Relaxed structures from a DFT study of these cases:
- W on Ga's site near the interface of amorphous Al2O3 on amorphous InGa3Zn2O8
- W on Ga's site with added H near the interface of amorphous Al2O3 on amorphous InGa3Zn2O8

They can include metastable forms and reference structures, such as a clean host or a free molecule. Learned potentials proposed many of the starting structures, and made any amorphous part.

A periodic cell (Al52Ga29In10O158WZn20, net moment 1 μB), relaxed in r2SCAN:
270
Lattice="11 0 0 0 11 0 0 0 25.3497" pbc="T T T"
Ga 8.367 3.904 0.222
O 7.879 9.391 0.193
O 0.293 9.912 0.27
In 2.511 3.907 0.454
Zn 7.603 0.355 0.71
Zn 3.616 0.664 0.691
O 5.59 7.195 0.669
Ga 9.595 9.098 0.905
Ga 5.537 5.237 0.966
Ga 3.449 7.357 1.009
O 8.964 5.471 1.1
O 5.79 3.203 1.204
O 3.681 5.479 1.154
In -0.001 6.194 1.232
O 1.526 7.738 1.184
O 8.996 2.813 1.583
O 2.998 2.276 1.665
Zn 10.937 2.857 1.712
O 3.309 10.071 1.71
O 0.372 0.975 1.779
Zn 1.445 9.729 1.905
O 6.279 0.361 2.148
O 9 10.563 2.097
O 0.823 4.461 2.285
O 9.866 7.796 2.288
Ga 6.028 2.097 2.617
Zn 8.301 6.391 2.72
O 5.997 5.512 2.797
O 3.943 7.804 2.796
O 7.254 7.995 3.034
Ga 10.275 0.37 3.182
Zn 8.73 3.626 3.277
Ga 2.811 1.99 3.448
Ga 5.634 7.282 3.367
Ga 3.858 9.839 3.443
In 7.297 10.011 3.423
O 0.385 9.824 3.6
O 0.956 6.72 3.829
O 4.632 2.528 3.855
O 7.268 2.463 3.932
Zn 4.763 4.567 3.905
Ga 10.707 8.065 3.92
O 2.856 0.315 4.114
Ga 1.274 4.813 4.05
O 9.98 1.904 4.241
O 8.73 5.234 4.246
Zn 2.783 7.146 4.341
O 5.442 9.751 4.362
O 1.751 2.959 4.546
O 3.109 5.229 4.705
O 8.695 10.699 4.854
O 3.009 8.899 5.07
Zn 1.623 10.289 5.14
Ga 8.284 1.523 5.209
O 5.234 7.206 5.201
Ga 5.45 2.421 5.566
O 5.854 4.243 5.626
O 9.992 7.982 5.577
Zn 10.688 2.925 5.819
O 0.504 4.715 5.784
Ga 4.724 8.86 5.968
O 6.627 1.115 6.088
In 7.787 4.97 6.126
Zn 4.791 5.846 6.44
O 8.727 2.883 6.487
In 2.43 3.889 6.524
Zn 10.691 6.327 6.517
In 9.078 9.533 6.619
O 3.995 2.416 6.726
O 0.549 10.288 6.701
O 4.59 10.402 7.029
O 7.033 9.093 7.081
O 0.94 2.483 7.378
O 9.118 5.784 7.413
O 1.233 7.095 7.42
Ga 6.393 10.805 7.435
Zn 1.53 0.639 7.641
O 6.291 5.934 7.7
O 3.627 5.106 7.83
Ga 0.772 8.78 7.826
O 4.256 7.97 7.851
O 8.642 0.216 7.98
Ga 4.391 1.844 8.421
In 7.998 2.256 8.473
Zn 2.768 6.766 8.546
O 10.015 8.941 8.539
O 6.095 1.182 8.713
In 6.286 7.811 8.7
Ga 3.88 9.714 8.684
O 3.096 0.639 8.843
Ga 5.43 4.737 8.947
O 2.054 9.324 8.99
Ga 0.339 2.683 9.142
Zn 8.876 5.138 9.171
O 7.15 4.013 9.274
O 9.653 3.234 9.521
O 0.217 0.812 9.567
O 5.554 9.671 9.6
Ga 9.57 10.835 9.622
O 4.45 3.212 9.66
O 1.56 3.883 9.85
O 7.807 7.28 10.026
Ga 9.527 7.912 10.072
O 10.245 6.247 10.186
O 5.271 6.018 10.326
Zn 1.839 10.937 10.283
O 8.232 0.948 10.514
Zn 6.318 0.22 10.551
O 2.338 6.829 10.701
Ga 3.026 3.225 10.802
O 9.935 9.523 10.994
In 0.707 5.291 11.198
Zn 7.15 5.831 11.223
O 3.051 9.826 11.303
O 2.397 1.638 11.482
In 9.072 2.563 11.602
Ga 3.965 6.25 11.584
Ga 2.245 8.359 11.927
O 5.378 0.969 12.119
O 3.349 4.535 12.098
O 8.149 4.457 12.116
O 10.917 3.379 12.15
Zn 3.651 0.224 12.492
O 6.21 7.089 12.516
O 10.313 0.727 12.808
Ga 1.019 1.504 12.762
Ga 10.193 9.685 12.855
O 3.552 7.455 12.966
O 8.714 8.274 12.993
O 0.71 8.428 13.032
O 0.561 5.647 13.272
Ga 6.229 1.867 13.434
O 1.967 0.026 13.514
O 8.095 2.076 13.636
W 7.03 8.252 13.586
O 6.037 3.685 13.699
Zn 4.16 4.141 13.768
Al 7.857 4.146 13.827
Al 0.142 4.04 13.889
O 1.34 2.724 14.05
O 6.623 10.031 13.986
Al 0.677 7.089 14.244
O 9.513 4.041 14.633
O 9.755 10.094 14.632
Ga 9.429 0.961 14.697
O 7.519 5.673 14.797
Al 3.745 7.508 14.795
O 4.255 5.736 15.007
O 5.836 7.666 15.126
O 3.448 9.301 15.109
O 5.528 1.411 15.161
O 2.101 6.804 15.208
Al 2.079 10.474 15.154
O 10.359 7.292 15.373
O 3.322 3.462 15.51
Al 6.464 10.936 15.497
Al 5.901 5.826 15.676
Al 1.524 2.514 15.819
O 0.846 4.308 15.815
Al 2.541 5.151 15.837
Al 8.806 6.513 15.786
O 10.563 1.936 15.924
O 8.058 0.436 16.015
Al 10.043 9.005 16.044
O 2.357 0.964 16.057
O 8.298 8.253 16.105
O 0.795 9.62 16.066
Al 4.817 2.747 16.201
Al 9.847 3.588 16.415
O 5.864 4.168 16.513
O 5.771 9.803 16.607
Al 6.661 8.245 16.83
Al 4.113 9.332 16.777
O 8.156 2.903 17.027
O 9.043 5.203 16.969
O 4.109 7.616 17.019
O 6.759 6.406 17.216
Al 7.375 4.446 17.42
Al 8.04 1.254 17.582
O 2.646 5.309 17.586
O 4.401 1.981 17.69
O 2.986 10.217 17.664
O 1.647 2.6 17.761
Al 1.257 9.642 17.796
Al 2.783 1.046 17.925
O 10.281 9.143 18.09
O 10.434 3.504 18.207
Al 2.943 6.964 18.164
O 1.502 7.974 18.263
O 6.612 0.621 18.382
Al 1.297 4.353 18.373
O 9.48 0.858 18.512
Al 0.037 1.833 18.535
O 6.975 8.55 18.543
O 1.005 0.242 18.575
O 0.231 5.757 18.587
Al 9.58 5.084 18.976
Al 7.362 6.844 19.007
Al 10.865 7.453 18.984
O 7.614 4.817 19.129
O 9.11 6.891 19.106
Al 5.224 1.563 19.243
Al 9.575 10.285 19.355
Al 6.466 10.041 19.508
O 4.776 9.361 19.612
O 3.474 0.957 19.684
O 3.56 6.79 19.782
O 6.076 2.908 20.146
O 1.989 4.265 20.084
O 6.05 6.449 20.131
O 0.586 1.927 20.244
O 8.096 10.184 20.251
Al 1.107 0.181 20.48
Al 6.228 4.698 20.564
Al 4.989 7.851 20.624
O 2.197 9.755 20.584
O 5.772 0.46 20.656
O 9.904 4.715 20.686
O 0.291 7.502 20.701
Al 3.874 10.48 20.687
O 10.572 10.331 20.77
Al 3.047 5.507 20.852
Al 1.415 3.043 21.263
O 4.466 4.59 21.39
Al 6.676 1.8 21.512
Al 1.829 8.176 21.55
O 6.375 8.708 21.463
Al 0.156 5.832 21.577
O 8.357 2.368 21.949
O 3.699 8.236 21.878
Al 7.74 9.636 21.906
O 7.287 4.89 22.042
O 1.913 6.273 21.954
Al 8.967 4.221 22.142
O 1.114 0.439 22.271
O 2.788 2.46 22.265
O 0.528 4.003 22.407
O 4.002 10.938 22.493
Al 10.738 10.209 22.601
Al 4.225 3.403 22.684
O 9.21 9.077 22.719
O 7.206 0.158 22.84
O 9.864 6.03 22.785
O 5.718 2.474 22.852
O 0.93 8.862 23.039
Al 2.582 0.838 23.064
O 5.098 6.414 23.341
Al 8.58 1.453 23.479
Al 6.662 5.78 23.451
Al 4.296 7.922 23.486
Al 5.473 10.832 23.523
Al 9.334 7.487 23.551
O 10.048 0.508 23.875
O 9.336 3.708 23.922
O 7.657 7.14 24.02
Al 0.101 3.964 24.083
O 5.495 9.153 24.091
O 4.109 3.512 24.437
O 2.975 8.032 24.634
O 2.166 0.555 24.711
Al 5.759 2.612 24.781
O 6.699 4.599 24.825
Al 1.15 8.411 24.787
O 5.17 0.882 24.896
O 7.582 1.946 24.867
O 0.978 5.18 24.982
O 10.363 7.719 24.972
O 0.577 2.601 25.096
Al 6.663 8.218 25.063
Al 0.463 0.762 25.256

A periodic cell (Al52Ga29In10O158WZn20, charge +2, net moment 1 μB), relaxed in r2SCAN:
270
Lattice="11 0 0 0 11 0 0 0 25.3497" pbc="T T T"
O 7.898 9.37 0.208
Ga 8.351 3.892 0.271
O 0.328 9.916 0.278
In 2.552 3.893 0.424
Zn 7.628 0.347 0.627
O 5.62 7.157 0.649
Zn 3.658 0.646 0.688
Ga 9.631 9.093 0.899
Ga 5.558 5.212 0.967
Ga 3.459 7.331 1.029
O 8.981 5.466 1.069
O 5.86 3.194 1.195
O 3.703 5.456 1.163
In 0.014 6.193 1.216
O 1.544 7.731 1.206
O 3.045 2.271 1.644
O 9.033 2.784 1.587
Zn 10.972 2.882 1.698
O 3.334 10.043 1.685
O 0.425 1.002 1.793
Zn 1.471 9.709 1.918
O 6.322 0.361 2.073
O 9.05 10.565 2.078
O 0.821 4.492 2.287
O 9.875 7.779 2.28
Ga 6.03 2.068 2.611
Zn 8.326 6.344 2.716
O 5.992 5.469 2.816
O 3.971 7.782 2.802
O 7.272 7.941 3.067
Ga 10.316 0.375 3.167
Zn 8.748 3.488 3.325
In 7.337 9.982 3.307
Ga 2.797 1.971 3.416
Ga 5.646 7.232 3.374
Ga 3.862 9.824 3.422
O 0.396 9.819 3.597
O 4.623 2.494 3.845
Zn 4.729 4.52 3.893
O 0.967 6.74 3.903
Ga 10.702 8.077 3.913
O 7.231 2.388 3.987
O 2.841 0.298 4.078
Ga 1.264 4.828 4.051
O 8.728 5.145 4.216
O 9.919 1.836 4.279
O 5.489 9.834 4.277
Zn 2.804 7.162 4.387
O 1.735 2.957 4.5
O 3.105 5.226 4.72
O 8.605 10.626 4.874
O 3.104 8.914 5.062
O 5.245 7.22 5.225
Zn 1.669 10.244 5.153
Ga 8.194 1.416 5.286
O 9.906 7.947 5.531
Ga 5.417 2.353 5.569
O 5.797 4.201 5.649
Zn 10.643 2.876 5.8
O 0.457 4.668 5.77
Ga 4.952 8.975 5.865
In 7.728 4.89 6.049
O 6.542 1.053 6.198
Zn 4.724 5.836 6.421
Zn 10.621 6.294 6.431
O 8.672 2.816 6.53
In 2.384 3.834 6.485
In 8.85 9.393 6.573
O 0.484 10.254 6.623
O 3.932 2.377 6.698
O 6.795 8.992 6.992
O 4.489 10.281 7.095
O 0.905 2.421 7.333
O 8.999 5.81 7.312
O 1.122 7.082 7.389
Zn 1.462 0.546 7.632
Ga 6.293 10.741 7.677
O 3.525 5.085 7.785
O 6.146 5.931 7.757
Ga 0.627 8.764 7.769
O 8.397 0.086 7.999
Ga 4.296 1.857 8.411
In 7.896 2.24 8.51
Zn 2.596 6.68 8.545
O 4.103 7.879 8.46
O 9.847 8.878 8.46
O 3.031 0.628 8.84
O 6.001 1.305 8.779
In 6.168 7.784 8.801
Ga 3.747 9.68 8.789
Ga 5.308 4.749 8.966
Zn 8.905 5.057 9.02
O 1.827 9.403 8.964
Ga 0.261 2.629 9.07
O 7.084 4.062 9.333
O 0.085 0.762 9.44
O 5.687 9.847 9.426
O 9.592 3.203 9.483
O 4.326 3.244 9.638
Ga 9.45 10.772 9.575
O 1.47 3.822 9.816
Ga 9.37 7.843 10.001
O 10.166 6.214 10.057
O 7.667 7.187 10.11
Zn 1.715 10.974 10.263
O 8.182 0.948 10.49
O 5.258 5.884 10.531
Zn 6.272 0.266 10.639
O 2.183 6.729 10.667
Ga 2.922 3.182 10.8
O 9.727 9.437 10.926
Zn 7.174 5.439 10.976
In 0.545 5.224 11.137
O 3.056 9.8 11.132
O 2.388 1.562 11.448
Ga 3.767 6.112 11.536
In 9.123 2.42 11.653
Ga 2.201 8.347 11.77
O 10.894 3.389 12.112
O 8.174 4.331 12.118
O 3.247 4.425 12.148
O 5.388 0.976 12.231
O 5.884 9.06 12.177
Zn 3.701 0.117 12.422
O 10.458 0.635 12.402
Ga 10.173 9.757 12.729
Ga 1.087 1.388 12.782
O 3.516 7.44 12.82
O 0.654 8.436 12.874
O 8.421 8.48 13.127
O 0.515 5.641 13.196
O 2.057 10.942 13.504
W 6.774 8.9 13.631
Ga 6.304 1.655 13.663
O 8.198 1.933 13.696
O 6.111 3.542 13.742
Zn 4.271 4.075 13.732
Al 0.125 4.025 13.831
Al 7.845 4.15 13.833
O 1.262 2.655 14.038
Al 0.655 7.107 14.112
O 6.729 10.56 14.329
O 9.842 10.223 14.528
O 9.505 4.049 14.595
Al 3.713 7.5 14.623
O 5.79 7.727 14.738
O 7.489 5.707 14.758
Ga 9.367 0.994 14.899
O 4.274 5.761 14.895
O 2.081 6.812 15.081
O 3.489 9.261 15.075
O 10.335 7.371 15.218
Al 2.144 10.47 15.177
O 5.542 1.542 15.409
O 3.293 3.51 15.467
Al 5.88 5.943 15.643
O 0.811 4.326 15.746
Al 8.795 6.59 15.685
Al 1.518 2.524 15.807
Al 2.512 5.18 15.766
Al 10.078 9.073 15.92
O 2.37 0.987 16.043
O 10.58 1.973 15.991
O 0.809 9.637 16.05
O 8.35 8.355 16.07
Al 6.457 0.264 16.219
O 8.23 0.406 16.268
Al 4.769 2.909 16.297
Al 9.927 3.704 16.374
O 5.842 4.317 16.549
O 5.802 9.705 16.668
Al 4.13 9.23 16.755
O 8.221 3.023 16.935
O 9.09 5.32 16.903
O 4.14 7.522 16.97
Al 6.88 8.362 17.012
O 6.795 6.562 17.136
Al 7.423 4.549 17.336
O 2.634 5.308 17.52
O 3.017 10.206 17.587
Al 8.18 1.466 17.691
O 1.633 2.632 17.739
O 4.285 2.153 17.768
Al 1.263 9.65 17.793
Al 2.776 1.06 17.915
O 6.535 0.924 18.001
Al 2.963 6.937 18.144
O 10.332 9.188 18.148
O 10.447 3.563 18.197
O 1.547 7.984 18.252
Al 1.328 4.374 18.378
Al 0.079 1.884 18.539
O 1.044 0.268 18.551
O 0.284 5.793 18.596
O 9.511 0.963 18.672
O 7.097 8.549 18.7
Al 9.633 5.121 18.956
Al 10.902 7.492 18.998
O 7.638 4.868 19.061
Al 7.417 6.802 19.08
O 9.157 6.905 19.125
Al 5.236 1.596 19.199
Al 9.599 10.321 19.399
O 4.756 9.254 19.634
O 3.491 0.908 19.663
O 3.572 6.738 19.771
Al 6.463 9.79 19.849
O 2.014 4.251 20.076
O 0.632 1.935 20.24
O 6.15 2.874 20.154
O 6.071 6.422 20.16
O 8.135 10.239 20.318
Al 1.133 0.187 20.471
O 5.861 0.43 20.476
Al 6.237 4.653 20.574
O 2.185 9.723 20.562
Al 3.846 10.43 20.638
O 9.931 4.739 20.666
O 0.3 7.504 20.727
Al 4.94 7.753 20.654
O 10.606 10.345 20.802
Al 3.056 5.474 20.857
Al 1.455 3.032 21.269
O 4.49 4.567 21.371
O 6.433 8.742 21.403
Al 6.752 1.702 21.535
Al 0.177 5.827 21.573
Al 1.829 8.169 21.566
O 8.424 2.376 21.933
O 3.698 8.215 21.897
O 7.327 4.886 22.027
O 1.929 6.253 21.955
Al 7.807 9.671 21.99
Al 9.003 4.229 22.102
O 1.17 0.448 22.261
O 2.829 2.463 22.269
O 0.537 3.985 22.393
O 4.048 10.933 22.427
Al 10.79 10.24 22.624
Al 4.276 3.387 22.673
O 7.119 0.148 22.77
O 5.763 2.464 22.827
O 9.889 5.978 22.818
O 9.265 9.09 22.776
Al 2.64 0.834 23.049
O 0.968 8.874 23.057
O 5.141 6.418 23.267
Al 6.698 5.774 23.436
Al 4.306 7.895 23.503
Al 5.48 10.812 23.509
Al 8.835 1.766 23.559
Al 9.375 7.469 23.56
O 10.127 0.575 23.901
O 9.384 3.601 23.92
O 7.684 7.147 23.99
Al 0.153 3.978 24.077
O 5.516 9.128 24.075
O 4.165 3.52 24.425
O 2.218 0.548 24.696
O 2.996 7.998 24.652
O 7.621 1.961 24.846
Al 5.799 2.596 24.753
O 6.734 4.599 24.808
Al 1.183 8.411 24.8
O 5.189 0.876 24.871
O 1.017 5.194 24.971
O 10.401 7.712 24.976
O 0.645 2.621 25.1
Al 6.686 8.2 25.058
Al 0.53 0.77 25.269

A periodic cell (Al52Ga29In10O158WZn20, net moment 1 μB), relaxed in r2SCAN:
270
Lattice="11 0 0 0 11 0 0 0 25.3497" pbc="T T T"
Ga 8.374 3.916 0.212
O 7.878 9.402 0.195
O 0.291 9.921 0.266
In 2.512 3.909 0.448
Zn 7.612 0.362 0.716
Zn 3.623 0.68 0.683
O 5.595 7.199 0.672
Ga 5.542 5.235 0.949
Ga 9.594 9.106 0.909
Ga 3.452 7.352 0.972
O 3.687 5.479 1.141
O 8.978 5.472 1.118
O 5.794 3.206 1.19
O 1.532 7.747 1.181
In 0.012 6.201 1.252
O 9.014 2.819 1.562
O 3 2.28 1.662
Zn 10.951 2.851 1.711
O 3.306 10.085 1.691
O 0.38 0.971 1.786
Zn 1.442 9.754 1.896
O 9.01 10.576 2.099
O 6.293 0.366 2.163
O 0.835 4.449 2.29
O 9.884 7.813 2.299
Ga 6.066 2.113 2.606
Zn 8.317 6.411 2.725
O 3.951 7.8 2.749
O 6.024 5.514 2.771
O 7.277 8.015 2.999
Ga 10.28 0.373 3.204
Zn 8.764 3.679 3.237
Ga 5.653 7.298 3.302
Ga 2.842 1.98 3.441
Ga 3.865 9.834 3.409
In 7.315 10.024 3.446
O 0.409 9.837 3.61
O 4.658 2.53 3.836
O 0.936 6.69 3.812
O 7.33 2.508 3.878
Zn 4.806 4.569 3.894
Ga 10.728 8.078 3.928
O 2.896 0.31 4.123
Ga 1.284 4.782 4.056
Zn 2.781 7.106 4.229
O 10.025 1.927 4.258
O 8.759 5.258 4.252
O 5.444 9.671 4.32
O 1.792 2.943 4.552
O 3.131 5.216 4.679
O 8.771 10.707 4.832
O 2.983 8.852 4.991
O 5.266 7.153 5.136
Zn 1.653 10.283 5.147
Ga 8.31 1.545 5.167
Ga 5.455 2.392 5.551
O 5.878 4.204 5.615
O 10.068 8.025 5.607
O 6.607 0.997 5.847
O 0.542 4.708 5.801
Zn 10.657 2.953 5.882
Ga 4.659 8.765 5.895
In 7.806 4.959 6.124
Zn 4.794 5.823 6.398
O 8.691 2.879 6.488
In 2.477 3.837 6.496
Zn 10.753 6.349 6.521
O 4.032 2.367 6.737
In 9.199 9.602 6.656
O 0.692 10.231 6.773
O 4.579 10.323 6.94
O 7.163 9.154 7.161
Ga 6.356 10.798 7.27
O 0.98 2.491 7.386
O 9.16 5.805 7.373
O 1.272 7.058 7.523
O 6.334 5.915 7.62
Zn 1.552 0.656 7.696
O 4.239 7.897 7.699
O 3.679 5.041 7.8
O 8.993 0.324 7.907
Ga 0.844 8.746 7.941
Ga 4.506 1.796 8.437
O 6.205 1.159 8.495
In 8.067 2.212 8.544
Zn 2.846 6.672 8.584
In 6.304 7.768 8.639
O 10.082 8.934 8.579
Ga 3.868 9.638 8.573
O 3.191 0.592 8.809
Ga 5.5 4.714 8.9
Zn 8.96 5.19 9.14
O 2.11 9.286 9.147
Ga 0.428 2.728 9.163
O 7.224 4.033 9.246
O 9.772 3.359 9.47
O 0.412 0.857 9.614
O 5.406 9.466 9.592
Ga 9.717 10.925 9.615
O 4.554 3.179 9.653
O 1.677 3.913 9.86
O 7.844 7.255 9.974
Ga 9.535 7.953 10.111
O 5.284 6.065 10.178
O 10.303 6.307 10.233
Zn 2.076 0.008 10.344
O 8.482 1.103 10.398
O 2.495 6.833 10.708
Ga 3.153 3.27 10.812
O 9.964 9.579 10.999
In 0.833 5.359 11.154
Zn 7.169 5.827 11.176
O 2.469 1.708 11.534
O 3.232 9.886 11.473
Zn 5.521 9.857 11.462
In 9.108 2.653 11.558
Ga 4.208 6.295 11.69
Ga 2.343 8.363 11.878
O 10.973 3.422 12.123
O 8.15 4.466 12.105
O 3.482 4.577 12.088
O 5.266 0.787 12.316
O 5.976 6.761 12.543
O 10.318 0.858 12.746
Ga 0.984 1.685 12.695
Zn 3.506 0.337 12.794
O 8.295 8.245 12.767
Ga 10.43 9.916 12.756
O 0.753 8.472 12.934
O 3.526 7.49 13.029
O 0.632 5.673 13.214
W 6.662 8.341 13.32
Ga 6.208 1.812 13.448
O 1.74 0.066 13.536
O 8.075 2.082 13.632
O 6.011 3.638 13.657
Zn 4.144 4.125 13.806
Al 7.816 4.14 13.807
Al 0.152 4.105 13.878
O 1.38 2.81 14.04
O 6.653 10.016 14.122
Al 0.701 7.13 14.151
O 9.682 10.104 14.431
O 9.507 4.093 14.582
Ga 9.381 0.998 14.654
O 7.466 5.651 14.786
Al 3.697 7.537 14.862
O 4.187 5.737 15.026
O 5.744 7.69 15.059
O 3.349 9.363 15.107
O 5.547 1.442 15.233
O 2.038 6.838 15.225
O 10.289 7.321 15.154
Al 1.958 10.502 15.184
O 3.292 3.469 15.542
Al 5.856 5.85 15.639
Al 6.462 10.97 15.58
Al 8.783 6.511 15.694
Al 1.498 2.545 15.814
O 0.802 4.341 15.807
Al 2.505 5.177 15.839
Al 9.945 9.008 15.818
O 10.539 1.968 15.852
O 8.104 0.406 16.038
O 2.306 0.985 16.054
O 8.315 8.234 16.121
O 0.637 9.668 16.072
Al 4.792 2.768 16.235
Al 9.843 3.63 16.379
O 5.833 4.19 16.503
O 5.712 9.81 16.622
Al 6.648 8.266 16.771
Al 4.042 9.375 16.772
O 9.032 5.245 16.923
O 8.146 2.93 16.965
O 4.021 7.648 16.956
O 6.703 6.441 17.179
Al 7.365 4.481 17.367
Al 8.05 1.297 17.575
O 2.607 5.329 17.585
O 4.345 1.994 17.71
O 2.888 10.223 17.66
O 1.604 2.628 17.761
Al 1.131 9.653 17.826
Al 2.723 1.055 17.941
Al 2.897 6.99 18.15
O 10.395 3.531 18.192
O 1.459 7.981 18.245
O 6.592 0.66 18.334
O 10.294 9.171 18.252
Al 1.268 4.383 18.385
O 6.948 8.579 18.499
O 0.967 0.286 18.594
O 9.451 0.908 18.554
Al 0.007 1.876 18.574
O 0.199 5.779 18.614
Al 9.547 5.104 18.983
Al 7.332 6.876 18.963
Al 10.819 7.489 19.009
O 7.593 4.824 19.084
O 9.072 6.898 19.119
Al 5.189 1.586 19.246
Al 6.447 10.083 19.443
Al 9.551 10.328 19.405
O 4.769 9.382 19.608
O 3.442 0.958 19.697
O 3.548 6.817 19.757
O 6.058 2.929 20.136
O 1.985 4.286 20.081
O 6.037 6.467 20.1
O 8.049 10.177 20.247
O 0.572 1.967 20.271
Al 1.082 0.214 20.504
Al 6.221 4.721 20.538
O 5.772 0.483 20.627
Al 4.983 7.867 20.613
O 2.155 9.767 20.584
O 9.886 4.718 20.691
O 0.26 7.521 20.723
Al 3.84 10.474 20.688
Al 3.041 5.536 20.836
O 10.526 10.415 20.827
Al 1.422 3.075 21.275
O 4.459 4.619 21.379
Al 6.665 1.819 21.497
O 6.345 8.677 21.517
Al 0.142 5.846 21.578
Al 1.802 8.191 21.552
O 8.343 2.376 21.95
O 1.907 6.295 21.942
O 3.682 8.258 21.862
Al 7.712 9.625 21.903
O 7.274 4.908 22.026
Al 8.95 4.233 22.144
O 1.12 0.461 22.293
O 2.795 2.483 22.268
O 0.538 4.038 22.414
O 4.001 10.95 22.485
Al 10.723 10.232 22.627
Al 4.229 3.434 22.678
O 9.191 9.089 22.725
O 7.192 0.159 22.833
O 5.715 2.493 22.843
O 9.852 6.043 22.787
O 0.914 8.879 23.045
Al 2.591 0.861 23.07
O 5.084 6.421 23.349
Al 6.655 5.798 23.44
Al 8.56 1.441 23.469
Al 4.294 7.938 23.465
Al 5.469 10.835 23.52
Al 9.327 7.501 23.554
O 10.037 0.519 23.888
O 9.336 3.729 23.917
O 7.65 7.15 24.024
Al 0.099 3.983 24.085
O 5.48 9.164 24.107
O 4.114 3.526 24.433
O 2.967 8.034 24.612
O 2.17 0.57 24.715
Al 5.762 2.619 24.768
O 6.707 4.612 24.813
Al 1.142 8.416 24.786
O 5.17 0.892 24.887
O 7.58 1.95 24.862
O 0.977 5.192 24.994
O 10.355 7.726 24.98
O 0.581 2.612 25.091
Al 6.66 8.231 25.065
Al 0.465 0.773 25.256
